Relaxed crystal structures

Ba2SeO5 (Pnma), relaxed in r2SCAN:
{"group": "Pnma", "cell": {"a": 7.489, "b": 5.833, "c": 11.439}, "sites": [["Ba", "4c", 0.6594, 0.25, 0.4258], ["Ba", "4c", 1.0023, 0.25, 0.7247], ["Se", "4c", 0.1844, 0.25, 0.4204], ["O", "4c", -0.0018, 0.25, 0.5032], ["O", "4c", 0.3159, 0.25, 0.561], ["O", "4c", 0.0489, 0.25, 0.2941], ["O", "8d", 0.2935, 1.0049, 0.3779]]}
